Relaxed structures: MgCd3Po4

In MgCd3Po4, one Mg atom in 4 was replaced by Ag or In. All runs used one cell of 32 atoms, in which the atoms and the lattice relaxed.

MgCd3Po4 (I-42m), relaxed in r2SCAN (VASP):
{"group": "I-42m", "cell": {"a": 6.767, "c": 13.29}, "sites": [["Cd", "2b", 0, 0, 0.5], ["Cd", "4d", 0, 0.5, 0.25], ["Mg", "2a", 0, 0, 0], ["Po", "8i", 0.2472, 0.2472, 0.8765]]}

MgCd3Po4 (I-42m), relaxed in PBEsol (VASP):
{"group": "I-42m", "cell": {"a": 6.753, "c": 13.059}, "sites": [["Cd", "2b", 0, 0, 0.5], ["Cd", "4d", 0, 0.5, 0.25], ["Mg", "2a", 0, 0, 0], ["Po", "8i", 0.2488, 0.2488, 0.8759]]}

MgCd3Po4 (I-42m), relaxed in GAM (VASP):
{"group": "I-42m", "cell": {"a": 7.028, "c": 13.77}, "sites": [["Cd", "2b", 0, 0, 0.5], ["Cd", "4d", 0, 0.5, 0.25], ["Mg", "2a", 0, 0, 0], ["Po", "8i", 0.2459, 0.2459, 0.877]]}

Ag substituting for Mg in MgCd3Po4 (I-42m), 1 in 4, spin-polarized, relaxed in r2SCAN (VASP):
{"group": "I-4m2", "cell": {"a": 9.537, "c": 26.654}, "sites": [["Ag", "2a", 0, 0, 0], ["Cd", "4e", 0, 0, 0.2487], ["Cd", "4f", 0, 0.5, 0.5017], ["Cd", "16j", 0.2482, 0.2516, 0.8755], ["Mg", "2b", 0, 0, 0.5], ["Mg", "2c", 0, 0.5, 0.25], ["Mg", "2d", 0, 0.5, 0.75], ["Po", "8i", 0, 0.2445, 0.9385], ["Po", "8i", 0, 0.2486, 0.4384], ["Po", "8i", 0, 0.2514, 0.6887], ["Po", "8i", 0, 0.2537, 0.1875]]}

Ag substituting for Mg in MgCd3Po4 (I-42m), 1 in 4, spin-polarized, relaxed in PBEsol (VASP):
{"group": "I-4m2", "cell": {"a": 9.457, "c": 26.449}, "sites": [["Ag", "2a", 0, 0, 0], ["Cd", "4e", 0, 0, 0.2494], ["Cd", "4f", 0, 0.5, 0.5013], ["Cd", "16j", 0.2477, 0.2508, 0.8756], ["Mg", "2b", 0, 0, 0.5], ["Mg", "2c", 0, 0.5, 0.25], ["Mg", "2d", 0, 0.5, 0.75], ["Po", "8i", 0, 0.2434, 0.939], ["Po", "8i", 0, 0.2499, 0.438], ["Po", "8i", 0, 0.2507, 0.688], ["Po", "8i", 0, 0.2516, 0.1874]]}

Ag substituting for Mg in MgCd3Po4 (I-42m), 1 in 4, spin-polarized, relaxed in GAM (VASP):
{"group": "I-4m2", "cell": {"a": 9.892, "c": 27.78}, "sites": [["Ag", "2a", 0, 0, 0], ["Cd", "4e", 0, 0, 0.2485], ["Cd", "4f", 0, 0.5, 0.501], ["Cd", "16j", 0.2482, 0.2512, 0.6249], ["Mg", "2b", 0, 0, 0.5], ["Mg", "2c", 0, 0.5, 0.25], ["Mg", "2d", 0, 0.5, 0.75], ["Po", "8i", 0, 0.2459, 0.9377], ["Po", "8i", 0, 0.2466, 0.4386], ["Po", "8i", 0, 0.2525, 0.6894], ["Po", "8i", 0, 0.2551, 0.1878]]}

In substituting for Mg in MgCd3Po4 (I-42m), 1 in 4, spin-polarized, relaxed in r2SCAN (VASP):
{"group": "I-4m2", "cell": {"a": 9.618, "c": 26.669}, "sites": [["Cd", "4e", 0, 0, 0.2486], ["Cd", "4f", 0, 0.5, 0.0009], ["Cd", "16j", 0.2464, 0.2487, 0.3738], ["In", "2a", 0, 0, 0], ["Mg", "2b", 0, 0, 0.5], ["Mg", "2c", 0, 0.5, 0.25], ["Mg", "2d", 0, 0.5, 0.75], ["Po", "8i", 0, 0.2468, 0.4383], ["Po", "8i", 0, 0.2512, 0.6895], ["Po", "8i", 0, 0.2541, 0.1879], ["Po", "8i", 0, 0.2547, 0.9357]]}

In substituting for Mg in MgCd3Po4 (I-42m), 1 in 4, spin-polarized, relaxed in PBEsol (VASP):
{"group": "I-4m2", "cell": {"a": 9.562, "c": 26.324}, "sites": [["Cd", "4e", 0, 0, 0.2494], ["Cd", "4f", 0, 0.5, 0.0008], ["Cd", "16j", 0.2467, 0.2496, 0.3739], ["In", "2a", 0, 0, 0], ["Mg", "2b", 0, 0, 0.5], ["Mg", "2c", 0, 0.5, 0.25], ["Mg", "2d", 0, 0.5, 0.75], ["Po", "8i", 0, 0.2484, 0.4381], ["Po", "8i", 0, 0.2506, 0.6887], ["Po", "8i", 0, 0.2521, 0.188], ["Po", "8i", 0, 0.2549, 0.9356]]}

In substituting for Mg in MgCd3Po4 (I-42m), 1 in 4, spin-polarized, relaxed in GAM (VASP):
{"group": "I-4m2", "cell": {"a": 9.971, "c": 27.707}, "sites": [["Cd", "4e", 0, 0, 0.2485], ["Cd", "4f", 0, 0.5, 0.0009], ["Cd", "16j", 0.2461, 0.2486, 0.3737], ["In", "2a", 0, 0, 0], ["Mg", "2b", 0, 0, 0.5], ["Mg", "2c", 0, 0.5, 0.25], ["Mg", "2d", 0, 0.5, 0.75], ["Po", "8i", 0, 0.2454, 0.4385], ["Po", "8i", 0, 0.2525, 0.6898], ["Po", "8i", 0, 0.2533, 0.9359], ["Po", "8i", 0, 0.2559, 0.1882]]}
